Relaxed point defects in ZnSnB2O6 (R-3)

Each is one defect in a periodic cell, named by the atoms that it adds and removes. Nearby atoms may have rearranged, and its site needn't be the most stable one. Unless it was free, the lattice is the bulk crystal's, which may come from another functional.

One interstitial Zn atom (B16O48Sn8Zn9, charge +2), loosely relaxed in r2SCAN:
81
Lattice="-4.7269 -8.1872 0 -9.4538 0 0 -4.7269 -2.7291 -9.9584" pbc="T T T"
Zn -14.186 -10.898 -9.953
Zn -9.461 -10.899 -9.952
Zn -11.823 -6.803 -9.953
Zn -7.098 -6.804 -9.954
O -13.159 -9.55 -8.736
B -16.555 -9.539 -8.734
B -11.778 -9.534 -8.713
O -8.471 -9.545 -8.703
O -15.871 -8.349 -8.747
O -11.111 -8.336 -8.672
O -13.502 -6.654 -8.689
O -8.756 -6.625 -8.701
B -14.168 -5.44 -8.694
O -10.83 -5.437 -8.689
B -9.46 -5.443 -8.701
O -6.091 -5.414 -8.703
O -13.442 -4.27 -8.706
O -8.778 -4.247 -8.705
O -11.119 -2.526 -8.715
O -6.39 -2.547 -8.709
Sn -14.193 -8.252 -7.61
Sn -9.406 -8.163 -7.528
Sn -7.127 -4.069 -7.539
Sn -11.773 -4.031 -7.517
O -15.169 -6.876 -6.372
B -11.682 -6.799 -6.353
O -5.394 -3.817 -6.432
B -4.685 -2.611 -6.378
O -14.813 -9.675 -6.263
O -10.111 -9.639 -6.281
O -7.789 -7.985 -6.255
O -10.343 -6.833 -6.29
B -7.102 -6.806 -6.274
O -12.364 -5.591 -6.306
O -12.777 -2.7 -6.273
O -12.524 -7.921 -6.242
O -7.708 -5.576 -6.229
O -10.14 -3.879 -6.249
B -9.425 -2.702 -6.239
O -8.042 -2.731 -6.237
Zn -13.709 -6.493 -5.268
Zn -11.825 -9.534 -4.972
Zn -7.101 -9.533 -4.974
Zn -9.462 -5.437 -4.972
Zn -5.211 -4.395 -4.685
B -9.498 -8.177 -3.71
O -6.145 -8.183 -3.676
O -10.882 -8.149 -3.714
O -8.782 -7.001 -3.702
O -11.216 -5.305 -3.721
B -11.821 -4.075 -3.677
O -8.577 -4.046 -3.66
O -6.396 -2.962 -3.709
O -11.135 -2.896 -3.696
O -8.812 -1.244 -3.667
O -4.11 -1.204 -3.686
B -14.237 -8.272 -3.571
O -6.557 -5.291 -3.644
B -7.239 -4.083 -3.598
O -3.754 -4.005 -3.58
O -13.527 -7.066 -3.518
Sn -11.792 -6.809 -2.408
Sn -7.15 -6.847 -2.431
Sn -9.515 -2.724 -2.423
Sn -4.731 -2.632 -2.342
O -8.091 -5.442 -1.26
B -4.754 -5.445 -1.256
O -5.418 -4.229 -1.262
O -7.808 -2.545 -1.278
O -7.802 -8.355 -1.236
O -12.532 -8.335 -1.241
O -10.142 -6.634 -1.244
O -5.48 -6.616 -1.244
O -12.831 -5.468 -1.247
B -9.461 -5.437 -1.25
O -10.167 -4.257 -1.248
O -3.051 -2.532 -1.207
O -10.449 -1.337 -1.249
B -7.141 -1.347 -1.238
O -5.76 -1.331 -1.216
B -2.365 -1.343 -1.217

One interstitial Zn atom (B16O48Sn8Zn9, charge +1, atomic moments summing to 0.8 μB), loosely relaxed in r2SCAN:
81
Lattice="-4.7269 -8.1872 0 -9.4538 0 0 -4.7269 -2.7291 -9.9584" pbc="T T T"
Zn -14.186 -10.899 -9.953
Zn -9.46 -10.898 -9.953
Zn -11.823 -6.804 -9.952
Zn -7.097 -6.804 -9.953
O -15.864 -8.362 -8.774
O -13.157 -9.557 -8.738
B -16.555 -9.541 -8.746
B -11.776 -9.536 -8.72
O -8.471 -9.544 -8.7
O -11.116 -8.334 -8.663
O -13.511 -6.663 -8.728
O -8.747 -6.623 -8.693
B -14.166 -5.444 -8.713
O -10.816 -5.426 -8.722
B -9.451 -5.439 -8.709
O -6.089 -5.41 -8.718
O -13.439 -4.274 -8.728
O -8.768 -4.243 -8.7
O -11.121 -2.531 -8.721
O -6.393 -2.546 -8.729
Sn -14.184 -8.258 -7.612
Sn -9.407 -8.161 -7.525
Sn -7.117 -4.076 -7.534
Sn -11.777 -4.035 -7.524
O -5.417 -3.769 -6.462
O -15.182 -6.931 -6.446
B -11.686 -6.816 -6.371
O -12.345 -5.62 -6.417
B -4.696 -2.6 -6.376
O -14.822 -9.694 -6.273
O -10.105 -9.614 -6.263
O -10.343 -6.85 -6.277
B -7.094 -6.83 -6.299
O -12.782 -2.697 -6.274
O -7.803 -7.998 -6.247
O -12.534 -7.93 -6.229
O -7.695 -5.595 -6.226
O -10.139 -3.892 -6.248
B -9.429 -2.713 -6.238
O -8.048 -2.735 -6.243
Zn -13.752 -6.418 -5.263
Zn -11.826 -9.533 -4.971
Zn -7.1 -9.533 -4.972
Zn -9.463 -5.439 -4.972
Zn -5.169 -4.47 -4.691
B -9.493 -8.167 -3.712
O -6.14 -8.183 -3.675
O -10.874 -8.145 -3.707
O -8.782 -6.989 -3.702
O -11.228 -5.287 -3.725
B -11.829 -4.052 -3.652
O -8.579 -4.03 -3.673
O -6.387 -2.952 -3.722
O -11.119 -2.883 -3.703
O -8.818 -1.268 -3.687
O -4.101 -1.187 -3.678
B -14.226 -8.281 -3.573
B -7.235 -4.066 -3.58
O -13.504 -7.113 -3.488
O -6.577 -5.262 -3.535
O -3.74 -3.951 -3.507
Sn -11.807 -6.804 -2.416
Sn -7.144 -6.846 -2.424
Sn -9.516 -2.723 -2.425
Sn -4.737 -2.624 -2.337
O -10.152 -6.639 -1.251
O -10.175 -4.26 -1.258
O -7.805 -2.547 -1.287
O -10.45 -1.338 -1.251
O -7.8 -8.35 -1.23
O -12.529 -8.336 -1.221
O -5.482 -6.607 -1.223
O -12.833 -5.471 -1.232
O -8.105 -5.455 -1.227
B -9.47 -5.442 -1.241
B -4.756 -5.437 -1.238
O -5.411 -4.219 -1.223
O -3.057 -2.52 -1.178
B -7.144 -1.345 -1.23
O -5.763 -1.325 -1.212
B -2.366 -1.341 -1.206

One interstitial B atom (B17O48Sn8Zn8, charge +3), loosely relaxed in r2SCAN:
81
Lattice="-4.7269 -8.1872 0 -9.4538 0 0 -4.7269 -2.7291 -9.9584" pbc="T T T"
Zn -14.193 -10.867 -9.926
Zn -9.446 -10.905 -9.922
Zn -16.521 -6.85 -9.927
B -16.543 -9.559 -8.734
O -13.157 -9.577 -8.718
B -11.78 -9.582 -8.68
O -8.46 -9.551 -8.733
O -15.841 -8.378 -8.742
O -11.096 -8.396 -8.696
O -13.508 -6.667 -8.72
O -8.757 -6.672 -8.706
B -14.162 -5.452 -8.653
O -10.831 -5.478 -8.71
B -9.457 -5.489 -8.702
O -8.786 -4.284 -8.691
O -11.118 -2.554 -8.714
O -6.088 -5.431 -8.627
O -13.477 -4.261 -8.598
O -6.376 -2.601 -8.625
Sn -14.164 -8.251 -7.571
Sn -9.423 -8.216 -7.52
Sn -11.734 -4.078 -7.518
Sn -7.161 -4.119 -7.498
O -15.182 -6.922 -6.353
O -10.082 -9.754 -6.258
O -14.793 -9.719 -6.263
O -12.53 -7.966 -6.276
O -7.805 -8.03 -6.251
O -10.373 -6.893 -6.279
B -7.106 -6.853 -6.282
B -11.725 -6.843 -6.344
O -12.374 -5.624 -6.339
O -12.708 -2.736 -6.267
O -7.734 -5.63 -6.237
O -10.114 -3.916 -6.225
O -8.011 -2.765 -6.205
B -9.403 -2.736 -6.224
B -4.598 -2.681 -6.177
O -5.287 -3.918 -5.823
Zn -13.889 -6.078 -5.265
Zn -16.506 -9.519 -5.01
Zn -11.829 -9.438 -5.038
Zn -9.502 -5.483 -5.017
B -5.343 -4.007 -4.387
O -6.298 -5.118 -3.909
O -11.372 -5.276 -3.783
B -11.97 -4.064 -3.765
O -6.274 -2.953 -3.788
B -14.216 -8.243 -3.668
B -9.475 -8.151 -3.696
O -6.138 -8.168 -3.7
O -10.855 -8.127 -3.72
O -13.5 -7.06 -3.674
O -8.746 -6.967 -3.722
O -8.517 -4.066 -3.679
B -7.201 -4.053 -3.712
O -4.011 -3.958 -3.746
O -11.282 -2.897 -3.67
O -8.829 -1.254 -3.712
O -4.082 -1.173 -3.624
Sn -11.837 -6.805 -2.456
Sn -9.539 -2.721 -2.459
Sn -7.125 -6.876 -2.441
Sn -4.69 -2.539 -2.226
O -12.572 -8.312 -1.269
O -10.15 -6.633 -1.31
O -5.464 -6.585 -1.313
O -12.839 -5.404 -1.33
B -9.457 -5.447 -1.316
O -8.073 -5.446 -1.336
B -4.758 -5.402 -1.308
O -10.157 -4.262 -1.296
O -5.442 -4.193 -1.307
O -7.812 -2.528 -1.327
B -7.173 -1.32 -1.251
O -7.78 -8.359 -1.204
O -10.421 -1.337 -1.227
O -5.789 -1.278 -1.179
B -2.331 -1.338 -1.171
O -3.01 -2.539 -1.147
Zn -7.117 -4.092 -0.005

One interstitial B atom (B17O48Sn8Zn8, charge +2, atomic moments summing to 0.9 μB), loosely relaxed in r2SCAN:
81
Lattice="-4.7269 -8.1872 0 -9.4538 0 0 -4.7269 -2.7291 -9.9584" pbc="T T T"
Zn -11.858 -6.826 -9.951
Zn -14.182 -10.872 -9.928
Zn -9.445 -10.899 -9.925
Zn -16.527 -6.833 -9.938
O -8.776 -6.645 -8.753
B -16.537 -9.542 -8.723
O -8.449 -9.519 -8.714
O -15.827 -8.363 -8.748
O -11.128 -8.363 -8.652
O -13.515 -6.638 -8.676
B -9.463 -5.453 -8.712
O -10.837 -5.448 -8.707
O -8.781 -4.26 -8.676
O -11.117 -2.543 -8.705
O -13.157 -9.6 -8.648
B -11.781 -9.565 -8.645
B -14.169 -5.429 -8.64
O -6.095 -5.405 -8.64
O -13.475 -4.24 -8.606
O -6.359 -2.573 -8.592
Sn -14.164 -8.235 -7.555
Sn -9.433 -8.164 -7.535
Sn -11.753 -4.059 -7.492
Sn -7.132 -4.089 -7.486
O -15.186 -6.897 -6.367
O -14.787 -9.718 -6.265
O -10.068 -9.645 -6.263
O -7.804 -8.004 -6.287
B -11.767 -6.807 -6.326
O -10.415 -6.839 -6.314
B -7.109 -6.833 -6.302
O -12.436 -5.594 -6.303
O -7.756 -5.621 -6.285
O -12.692 -2.642 -6.305
B -4.584 -2.571 -6.252
O -12.559 -7.94 -6.233
O -10.121 -3.917 -6.208
O -8.015 -2.775 -6.173
B -9.407 -2.735 -6.212
O -5.28 -3.789 -5.97
Zn -13.93 -6.129 -5.165
Zn -16.515 -9.503 -5
Zn -11.846 -9.442 -5.024
Zn -9.498 -5.517 -5.004
B -5.295 -3.941 -4.54
O -6.171 -5.057 -4.186
O -3.979 -3.938 -3.857
O -8.855 -6.995 -3.799
O -11.382 -5.312 -3.791
B -11.953 -4.086 -3.8
B -7.113 -4.088 -3.803
O -6.236 -2.932 -3.839
B -14.223 -8.33 -3.658
O -6.121 -8.287 -3.742
O -10.91 -8.194 -3.697
B -9.525 -8.176 -3.725
O -11.239 -2.942 -3.684
O -8.786 -1.321 -3.695
O -13.526 -7.128 -3.597
O -8.42 -4.151 -3.634
O -4.098 -1.187 -3.633
Sn -9.514 -2.779 -2.46
Sn -7.133 -6.851 -2.395
Sn -11.837 -6.828 -2.447
Sn -4.697 -2.585 -2.271
O -5.46 -4.246 -1.362
O -10.171 -6.657 -1.283
O -12.819 -5.398 -1.347
B -4.74 -5.441 -1.264
O -10.198 -4.277 -1.294
O -7.803 -2.557 -1.307
O -7.774 -8.385 -1.167
O -12.548 -8.342 -1.24
B -9.487 -5.459 -1.213
O -3.02 -2.56 -1.178
O -10.419 -1.375 -1.246
B -7.159 -1.35 -1.237
B -2.329 -1.361 -1.185
O -5.774 -1.319 -1.176
O -5.412 -6.616 -1.12
O -8.139 -5.471 -1.079

One interstitial Sn atom (B16O48Sn9Zn8, charge +4), loosely relaxed in r2SCAN:
81
Lattice="-4.7269 -8.1872 0 -9.4538 0 0 -4.7269 -2.7291 -9.9584" pbc="T T T"
Zn -14.173 -10.833 -9.937
Zn -16.487 -6.872 -9.907
Zn -11.909 -6.866 -9.918
O -8.425 -9.565 -8.795
O -6.498 -2.661 -8.773
B -16.508 -9.608 -8.721
B -11.82 -9.602 -8.718
O -13.199 -9.541 -8.691
O -15.814 -8.413 -8.698
O -11.109 -8.426 -8.73
O -8.719 -6.689 -8.727
O -10.812 -5.557 -8.72
B -9.431 -5.524 -8.71
O -11.101 -2.62 -8.674
O -13.489 -6.508 -8.621
O -6.128 -5.412 -8.638
O -8.831 -4.291 -8.649
B -14.239 -5.376 -8.548
O -13.6 -4.065 -8.325
Sn -9.418 -8.227 -7.581
Sn -14.162 -8.179 -7.532
Sn -7.203 -4.138 -7.464
Sn -11.513 -4.199 -7.445
B -4.511 -3.231 -7.139
O -5.262 -1.861 -6.76
O -12.734 -2.961 -6.382
O -12.52 -8.006 -6.286
O -15.205 -6.951 -6.267
B -11.747 -6.861 -6.271
O -10.378 -6.945 -6.275
B -7.134 -6.899 -6.251
O -5.393 -4.112 -6.284
O -14.741 -9.728 -6.239
O -7.829 -8.104 -6.221
O -7.79 -5.692 -6.238
O -12.378 -5.64 -6.229
B -9.335 -2.728 -6.164
O -10.003 -3.93 -6.141
O -7.951 -2.732 -6.142
Zn -14.176 -5.743 -5.072
Zn -16.236 -9.392 -4.995
Sn -4.795 -2.637 -4.951
Zn -12.163 -9.34 -4.895
Zn -9.435 -5.483 -4.932
O -10.908 -8.133 -3.749
B -9.546 -8.118 -3.706
O -6.142 -8.085 -3.657
O -13.48 -6.981 -3.696
O -8.805 -6.987 -3.682
O -6.419 -5.266 -3.719
O -11.21 -5.207 -3.679
B -7.106 -4.096 -3.667
B -11.81 -3.99 -3.685
O -3.8 -3.894 -3.665
O -6.341 -2.864 -3.66
O -11.123 -2.812 -3.707
O -4.147 -1.201 -3.7
B -14.23 -8.128 -3.599
O -8.459 -4.014 -3.626
O -8.867 -1.161 -3.594
Sn -7.147 -6.762 -2.459
Sn -11.852 -6.749 -2.454
Sn -9.472 -2.711 -2.389
Sn -4.723 -2.697 -2.053
O -12.533 -8.275 -1.256
O -7.816 -8.346 -1.309
O -10.186 -6.618 -1.285
O -5.461 -6.624 -1.309
O -12.859 -5.383 -1.311
B -9.491 -5.436 -1.256
B -4.769 -5.45 -1.256
O -8.116 -5.446 -1.242
O -5.5 -4.274 -1.175
O -10.161 -4.234 -1.226
O -7.814 -2.483 -1.179
O -10.427 -1.323 -1.215
B -7.148 -1.285 -1.202
O -5.759 -1.264 -1.182
B -2.339 -1.301 -1.198
O -2.995 -2.524 -1.126
Zn -4.779 -8.078 -0.09

One interstitial Sn atom (B16O48Sn9Zn8, charge +2), loosely relaxed in r2SCAN:
81
Lattice="-4.7269 -8.1872 0 -9.4538 0 0 -4.7269 -2.7291 -9.9584" pbc="T T T"
Zn -14.212 -10.892 -9.941
Zn -9.458 -10.889 -9.938
O -13.144 -9.567 -8.77
O -15.884 -8.371 -8.809
O -13.522 -6.665 -8.761
O -8.484 -9.558 -8.672
B -16.572 -9.549 -8.744
B -11.761 -9.525 -8.738
O -11.107 -8.323 -8.674
O -8.734 -6.601 -8.693
B -14.169 -5.442 -8.717
O -10.823 -5.428 -8.736
B -9.461 -5.433 -8.718
O -6.093 -5.401 -8.719
O -13.436 -4.276 -8.725
O -8.794 -4.229 -8.71
O -11.129 -2.531 -8.704
O -6.386 -2.536 -8.742
Sn -14.193 -8.282 -7.69
Sn -7.144 -4.062 -7.577
Sn -9.395 -8.132 -7.541
Sn -11.775 -4.042 -7.519
O -15.163 -6.968 -6.508
O -12.35 -5.642 -6.45
O -5.45 -3.663 -6.52
B -11.646 -6.804 -6.421
B -4.687 -2.521 -6.4
O -14.807 -9.678 -6.289
O -12.462 -7.968 -6.302
O -7.799 -7.984 -6.253
O -10.308 -6.81 -6.298
B -7.068 -6.835 -6.321
O -8.046 -2.737 -6.255
O -10.081 -9.543 -6.248
O -7.611 -5.569 -6.194
O -10.141 -3.885 -6.246
O -12.79 -2.71 -6.234
B -9.428 -2.706 -6.245
Zn -13.666 -6.79 -5.284
Zn -11.814 -9.55 -5.004
Zn -7.092 -9.515 -4.981
Zn -9.462 -5.434 -4.969
Sn -5.1 -4.686 -4.747
O -6.333 -3.021 -3.804
B -9.513 -8.161 -3.71
O -10.897 -8.143 -3.713
O -8.798 -6.984 -3.691
O -11.247 -5.284 -3.719
O -8.6 -3.995 -3.679
O -11.1 -2.864 -3.704
O -8.823 -1.268 -3.673
O -4.115 -1.18 -3.658
O -6.158 -8.178 -3.647
B -11.791 -4.032 -3.626
B -14.248 -8.301 -3.502
B -7.273 -4.052 -3.547
O -13.532 -7.127 -3.399
O -6.643 -5.255 -3.425
O -3.71 -3.894 -3.45
Sn -7.188 -6.875 -2.374
Sn -11.804 -6.804 -2.393
Sn -9.529 -2.708 -2.411
Sn -4.725 -2.586 -2.297
O -10.193 -4.256 -1.271
O -7.789 -2.551 -1.321
O -7.822 -8.372 -1.198
O -12.538 -8.332 -1.196
O -10.154 -6.638 -1.247
O -5.509 -6.594 -1.201
O -12.847 -5.473 -1.223
B -9.483 -5.433 -1.24
O -8.122 -5.447 -1.213
B -4.77 -5.433 -1.226
O -5.412 -4.201 -1.227
O -3.044 -2.525 -1.159
O -10.448 -1.321 -1.239
B -7.156 -1.338 -1.226
O -5.776 -1.298 -1.202
B -2.361 -1.344 -1.18
Zn -7.1 -4.075 0.001
Zn -2.374 -4.078 0.001

One interstitial Sn atom (B16O48Sn9Zn8, charge +3, atomic moments summing to 0.9 μB), loosely relaxed in r2SCAN:
81
Lattice="-4.7269 -8.1872 0 -9.4538 0 0 -4.7269 -2.7291 -9.9584" pbc="T T T"
Zn -14.217 -10.893 -9.941
Zn -9.46 -10.888 -9.935
O -13.143 -9.556 -8.774
O -15.896 -8.353 -8.786
O -8.486 -9.554 -8.669
B -16.575 -9.543 -8.733
B -11.761 -9.518 -8.732
O -11.101 -8.318 -8.691
O -13.516 -6.651 -8.733
O -8.745 -6.595 -8.706
B -14.174 -5.432 -8.698
O -10.842 -5.435 -8.709
B -9.475 -5.431 -8.716
O -6.099 -5.403 -8.696
O -13.445 -4.265 -8.694
O -8.808 -4.228 -8.715
O -11.126 -2.521 -8.694
O -6.376 -2.53 -8.708
Sn -14.203 -8.269 -7.697
Sn -7.157 -4.049 -7.58
Sn -9.398 -8.126 -7.547
Sn -11.776 -4.037 -7.51
O -5.437 -3.702 -6.459
O -15.138 -6.912 -6.433
B -11.647 -6.781 -6.403
B -4.672 -2.525 -6.38
O -14.798 -9.648 -6.274
O -10.082 -9.559 -6.261
O -12.442 -7.962 -6.337
O -7.784 -7.965 -6.265
O -10.311 -6.782 -6.314
B -7.07 -6.811 -6.296
O -12.38 -5.613 -6.336
O -7.612 -5.546 -6.183
O -10.143 -3.865 -6.243
O -12.782 -2.708 -6.223
B -9.427 -2.686 -6.241
O -8.043 -2.725 -6.247
Zn -13.629 -6.884 -5.269
Zn -11.799 -9.555 -5.006
Zn -7.092 -9.513 -4.975
Zn -9.462 -5.431 -4.968
Sn -5.104 -4.692 -4.77
O -6.317 -3.056 -3.824
B -9.52 -8.169 -3.716
O -10.908 -8.148 -3.725
O -8.801 -6.994 -3.692
O -11.23 -5.3 -3.715
B -11.781 -4.055 -3.658
O -8.591 -4.004 -3.667
O -11.11 -2.878 -3.697
O -8.816 -1.241 -3.651
O -4.125 -1.192 -3.673
O -6.166 -8.186 -3.636
B -7.268 -4.073 -3.581
B -14.263 -8.291 -3.484
O -6.632 -5.307 -3.548
O -3.728 -3.931 -3.545
O -13.558 -7.076 -3.415
Sn -7.199 -6.892 -2.369
Sn -11.794 -6.811 -2.385
Sn -9.526 -2.71 -2.399
Sn -4.72 -2.59 -2.307
O -8.108 -5.433 -1.253
O -10.186 -4.258 -1.26
O -5.427 -4.214 -1.282
O -7.788 -2.552 -1.319
O -7.825 -8.385 -1.191
O -12.542 -8.332 -1.209
O -10.144 -6.637 -1.24
O -5.512 -6.603 -1.216
O -12.85 -5.469 -1.241
B -9.475 -5.432 -1.247
B -4.774 -5.44 -1.246
O -3.037 -2.547 -1.193
B -2.362 -1.356 -1.185
O -10.449 -1.328 -1.227
B -7.154 -1.34 -1.232
O -5.773 -1.306 -1.213
Zn -7.102 -4.072 -0.005
Zn -2.378 -4.079 -0.003

O in place of one Zn atom (B16O49Sn8Zn7, charge +2), loosely relaxed in r2SCAN:
80
Lattice="-4.7269 -8.1872 0 -9.4538 0 0 -4.7269 -2.7291 -9.9584" pbc="T T T"
Zn -16.464 -6.77 -9.909
Zn -11.857 -6.791 -9.923
Zn -9.458 -2.726 -9.929
O -11.089 -8.356 -8.751
B -16.506 -9.544 -8.7
O -13.197 -9.502 -8.693
B -11.823 -9.524 -8.71
O -15.796 -8.356 -8.701
O -13.514 -6.668 -8.698
O -8.77 -6.649 -8.71
B -14.162 -5.436 -8.672
O -10.821 -5.434 -8.696
B -9.445 -5.445 -8.7
O -6.092 -5.429 -8.685
O -8.742 -4.26 -8.695
O -11.132 -2.561 -8.701
O -6.458 -2.541 -8.698
O -8.41 -9.428 -8.646
O -13.462 -4.289 -8.61
Sn -9.453 -8.159 -7.454
Sn -11.834 -4.083 -7.472
Sn -7.07 -4.082 -7.476
Sn -14.171 -8.165 -7.436
O -14.859 -9.706 -6.256
O -10.136 -9.691 -6.262
O -10.447 -6.822 -6.26
O -7.755 -5.607 -6.259
O -10.167 -3.901 -6.266
B -9.46 -2.72 -6.263
O -8.084 -2.744 -6.252
B -4.732 -2.704 -6.254
O -12.517 -7.998 -6.236
O -7.781 -7.993 -6.24
O -15.157 -6.826 -6.217
B -11.824 -6.808 -6.234
B -7.082 -6.807 -6.241
O -12.491 -5.612 -6.21
O -5.44 -3.888 -6.231
O -12.808 -2.731 -6.232
Zn -9.476 -5.428 -5.055
Zn -4.733 -5.442 -4.988
Zn -11.825 -1.376 -5.01
Zn -7.123 -1.391 -5.004
O -10.883 -8.213 -3.764
B -9.514 -8.221 -3.787
O -8.843 -7.014 -3.815
B -14.205 -8.19 -3.663
O -6.136 -8.176 -3.689
O -11.152 -5.293 -3.732
O -6.429 -5.33 -3.677
B -11.838 -4.096 -3.724
O -8.486 -4.107 -3.729
B -7.111 -4.125 -3.703
O -3.762 -4.101 -3.687
O -11.141 -2.914 -3.733
O -6.414 -2.94 -3.694
O -8.804 -1.198 -3.717
O -4.075 -1.205 -3.724
O -13.543 -6.983 -3.572
Sn -7.251 -6.864 -2.609
Sn -11.77 -6.83 -2.54
Sn -9.459 -2.744 -2.528
Sn -4.753 -2.727 -2.521
O -12.426 -8.323 -1.297
O -7.769 -8.331 -1.283
O -10.125 -6.666 -1.308
B -9.437 -5.472 -1.281
O -8.05 -5.49 -1.302
O -10.113 -4.274 -1.278
O -5.389 -4.334 -1.271
O -7.829 -2.557 -1.255
O -3.128 -2.542 -1.25
O -10.505 -1.46 -1.349
O -5.739 -1.403 -1.258
B -2.4 -1.367 -1.289
O -12.705 -5.485 -1.218
B -7.126 -1.387 -1.245
B -4.56 -5.357 -1.145
O -5.344 -6.721 -1.025
O -4.857 -7.731 -0.38

O in place of one Zn atom (B16O49Sn8Zn7, charge -2), loosely relaxed in r2SCAN:
80
Lattice="-4.7269 -8.1872 0 -9.4538 0 0 -4.7269 -2.7291 -9.9584" pbc="T T T"
Zn -16.514 -6.828 -9.947
Zn -11.797 -6.842 -9.936
O -13.217 -9.519 -8.72
O -15.802 -8.37 -8.718
O -13.51 -6.679 -8.733
O -8.786 -6.682 -8.661
B -14.166 -5.45 -8.682
O -10.824 -5.452 -8.664
B -9.45 -5.475 -8.67
O -6.102 -5.452 -8.705
O -8.745 -4.293 -8.676
O -11.111 -2.573 -8.695
B -16.529 -9.554 -8.632
B -11.832 -9.552 -8.593
O -13.486 -4.303 -8.572
O -11.193 -8.319 -8.495
O -6.449 -2.527 -8.489
O -8.392 -9.554 -8.424
Sn -14.174 -8.18 -7.495
Sn -11.842 -4.079 -7.486
Sn -7.066 -4.099 -7.472
Sn -9.45 -8.217 -7.42
O -14.862 -9.72 -6.284
O -15.164 -6.823 -6.296
O -7.767 -5.616 -6.26
O -10.179 -3.917 -6.254
B -9.465 -2.737 -6.251
O -12.541 -8.016 -6.235
O -7.79 -7.986 -6.189
O -10.443 -6.862 -6.207
B -11.822 -6.838 -6.229
B -7.086 -6.815 -6.247
O -12.475 -5.633 -6.238
O -5.448 -3.92 -6.183
O -12.802 -2.802 -6.154
O -8.097 -2.775 -6.211
B -4.725 -2.748 -6.186
O -10.099 -9.721 -6.136
Zn -14.171 -5.469 -4.994
Zn -9.48 -5.448 -5.004
Zn -11.819 -1.398 -4.995
Zn -7.102 -1.387 -4.982
O -13.436 -7.044 -3.851
B -14.178 -8.208 -3.799
O -6.107 -8.177 -3.841
O -8.794 -7.028 -3.769
O -6.459 -5.314 -3.784
O -8.799 -1.233 -3.772
O -10.851 -8.197 -3.725
B -9.488 -8.224 -3.725
O -11.155 -5.322 -3.708
B -11.823 -4.116 -3.702
O -8.484 -4.08 -3.713
B -7.106 -4.106 -3.727
O -3.748 -4.106 -3.674
O -11.113 -2.946 -3.728
O -6.394 -2.93 -3.683
O -4.058 -1.219 -3.667
Sn -7.152 -6.878 -2.594
Sn -11.852 -6.835 -2.482
Sn -4.728 -2.762 -2.451
Sn -9.446 -2.715 -2.476
O -5.249 -6.727 -1.849
O -12.46 -8.378 -1.388
O -10.462 -1.394 -1.405
O -7.749 -8.344 -1.281
O -10.127 -6.664 -1.314
B -9.423 -5.485 -1.3
O -8.038 -5.51 -1.319
O -10.087 -4.282 -1.287
O -7.776 -2.566 -1.264
B -7.085 -1.361 -1.285
B -2.342 -1.375 -1.298
O -12.74 -5.453 -1.23
O -5.4 -4.265 -1.237
O -3.083 -2.549 -1.237
O -5.693 -1.413 -1.235
B -4.69 -5.474 -1.124
O -5.362 -6.514 -0.377
Zn -4.717 -0.011 -0.003

O in place of one Zn atom (B16O49Sn8Zn7, charge -4), loosely relaxed in r2SCAN:
80
Lattice="-4.7269 -8.1872 0 -9.4538 0 0 -4.7269 -2.7291 -9.9584" pbc="T T T"
Zn -14.189 -10.891 -9.92
Zn -16.494 -6.846 -9.929
O -13.062 -9.561 -8.854
B -11.549 -9.617 -8.863
O -15.745 -8.422 -8.778
O -13.499 -6.672 -8.752
O -6.087 -5.418 -8.758
B -16.522 -9.57 -8.676
O -8.755 -6.698 -8.676
B -14.156 -5.453 -8.692
O -10.804 -5.469 -8.683
B -9.427 -5.496 -8.653
O -11.131 -2.607 -8.719
O -13.469 -4.31 -8.563
O -8.74 -4.32 -8.575
O -8.392 -9.527 -8.525
O -11.144 -8.265 -8.484
O -6.346 -2.499 -8.103
Sn -14.035 -8.275 -7.603
Sn -11.82 -4.126 -7.499
Sn -9.449 -8.24 -7.428
Sn -7.036 -4.141 -7.422
O -15.101 -6.849 -6.47
O -14.804 -9.798 -6.443
O -7.734 -8.033 -6.307
B -7.01 -6.874 -6.329
O -7.705 -5.678 -6.274
B -9.432 -2.797 -6.269
O -12.533 -8.029 -6.187
B -11.806 -6.853 -6.226
O -10.438 -6.854 -6.242
O -12.477 -5.654 -6.227
O -10.172 -3.966 -6.243
O -12.755 -2.801 -6.216
B -4.686 -2.754 -6.176
O -5.388 -3.927 -6.147
O -8.085 -2.866 -6.115
O -9.997 -9.699 -6.033
Zn -11.789 -1.421 -5.073
Zn -14.193 -5.496 -4.957
Zn -9.448 -5.416 -4.983
Zn -7.067 -1.423 -5.007
O -15.412 -8.255 -4.277
O -8.869 -6.961 -3.951
B -14.138 -8.252 -3.914
O -6.388 -5.212 -3.873
B -9.505 -8.134 -3.816
O -11.09 -2.952 -3.803
O -8.699 -1.24 -3.754
O -10.876 -8.196 -3.735
O -13.515 -7.017 -3.688
O -11.213 -5.316 -3.705
B -11.844 -4.092 -3.715
O -8.452 -4.056 -3.688
B -7.059 -4.061 -3.74
O -3.759 -4.031 -3.69
O -6.39 -2.846 -3.657
O -4.011 -1.106 -3.683
Sn -7.095 -7 -2.546
Sn -11.857 -6.854 -2.478
Sn -9.457 -2.702 -2.497
Sn -4.703 -2.591 -2.493
O -10.54 -1.351 -1.529
O -12.535 -8.336 -1.345
O -10.167 -6.622 -1.345
B -9.481 -5.416 -1.295
O -10.207 -4.237 -1.324
O -3.027 -2.717 -1.298
B -7.149 -1.322 -1.27
O -12.828 -5.503 -1.202
O -8.148 -5.381 -1.246
O -5.306 -4.02 -1.229
O -7.835 -2.524 -1.232
B -2.406 -1.467 -1.243
O -5.766 -1.345 -1.248
B -4.687 -5.231 -1.076
O -3.219 -0.418 -1.051
O -5.751 -6.071 -0.891
O -5.929 -7.244 -0.079
Zn -7.093 -4.15 -0.036
